Relaxed surfaces of Bi2NaCo12Fe10 (Pmma)

Miller indices refer to the conventional cell with roughly a = 4.0 Å, b = 4.0 Å, c = 42.6 Å. A slab's termination, or an adsorbate's site, needn't be the most stable one. Unless it was free, the lattice is the bulk crystal's, which may come from another functional.

A (001) slab (4 Bi, 24 Co, 20 Fe and 2 Na atoms, net moment 101.1 μB), relaxed in r2SCAN with the first 43 atoms held:
50
Lattice="4.004 0 0 0 4.0204 0 0 0 55.8933" pbc="T T F"
Co 0 1.005 11.961
Co 2.002 3.015 11.964
Fe 2.002 1.005 13.344
Fe 0 3.015 13.349
Co 0 1.005 14.776
Co 2.002 3.015 14.777
Fe 2.002 1.005 16.189
Fe 0 3.015 16.192
Co 0 1.005 17.607
Co 2.002 3.015 17.607
Fe 2.002 1.005 19.031
Fe 0 3.015 19.032
Co 0 1.005 20.434
Co 2.002 3.015 20.433
Fe 2.002 1.005 21.875
Fe 0 3.015 21.875
Co 0 1.005 23.249
Co 2.002 3.015 23.249
Co 2.002 1.005 24.693
Co 0 3.015 24.693
Fe 0 1.005 26.067
Fe 2.002 3.015 26.067
Co 2.002 1.005 27.509
Co 0 3.015 27.508
Fe 0 1.005 28.909
Fe 2.002 3.015 28.91
Co 2.002 1.005 30.335
Co 0 3.015 30.335
Fe 0 1.005 31.749
Fe 2.002 3.015 31.752
Co 2.002 1.005 33.164
Co 0 3.015 33.165
Fe 0 1.005 34.593
Fe 2.002 3.015 34.598
Co 2.002 1.005 35.978
Co 0 3.015 35.98
Fe 0 1.005 37.439
Fe 2.002 3.015 37.445
Co 2.002 1.005 38.744
Co 0 3.015 38.751
Bi 0 1.005 40.532
Na 2.002 3.015 42.275
Bi 0 1.005 44.274
Bi 0 3.015 7.441
Co 0 1.005 9.189
Co 2.002 3.015 9.193
Fe 2.002 1.005 10.492
Fe 0 3.015 10.507
Bi 0 3.015 46.494
Na 2.002 1.005 47.836

A (001) slab (4 Bi, 24 Co, 20 Fe and 2 Na atoms, net moment 101.3 μB), relaxed in r2SCAN with the first 44 atoms held:
50
Lattice="4.004 0 0 0 4.0204 0 0 0 55.6386" pbc="T T F"
Fe 2.002 1.005 12.241
Fe 0 3.015 12.247
Co 0 1.005 13.705
Co 2.002 3.015 13.707
Fe 2.002 1.005 15.088
Fe 0 3.015 15.093
Co 0 1.005 16.52
Co 2.002 3.015 16.521
Fe 2.002 1.005 17.933
Fe 0 3.015 17.936
Co 0 1.005 19.351
Co 2.002 3.015 19.35
Fe 2.002 1.005 20.775
Fe 0 3.015 20.776
Co 0 1.005 22.178
Co 2.002 3.015 22.177
Fe 2.002 1.005 23.619
Fe 0 3.015 23.619
Co 0 1.005 24.993
Co 2.002 3.015 24.992
Co 2.002 1.005 26.437
Co 0 3.015 26.436
Fe 0 1.005 27.81
Fe 2.002 3.015 27.81
Co 2.002 1.005 29.252
Co 0 3.015 29.251
Fe 0 1.005 30.653
Fe 2.002 3.015 30.654
Co 2.002 1.005 32.079
Co 0 3.015 32.078
Fe 0 1.005 33.493
Fe 2.002 3.015 33.496
Co 2.002 1.005 34.908
Co 0 3.015 34.909
Fe 0 1.005 36.336
Fe 2.002 3.015 36.341
Co 2.002 1.005 37.722
Co 0 3.015 37.724
Fe 0 1.005 39.182
Fe 2.002 3.015 39.188
Co 2.002 1.005 40.488
Co 0 3.015 40.494
Bi 0 1.005 42.275
Na 2.002 3.015 44.019
Na 2.002 1.005 8.01
Bi 0 3.015 9.135
Co 0 1.005 10.934
Co 2.002 3.015 10.937
Bi 0 1.005 46.111
Bi 0 3.015 48.256
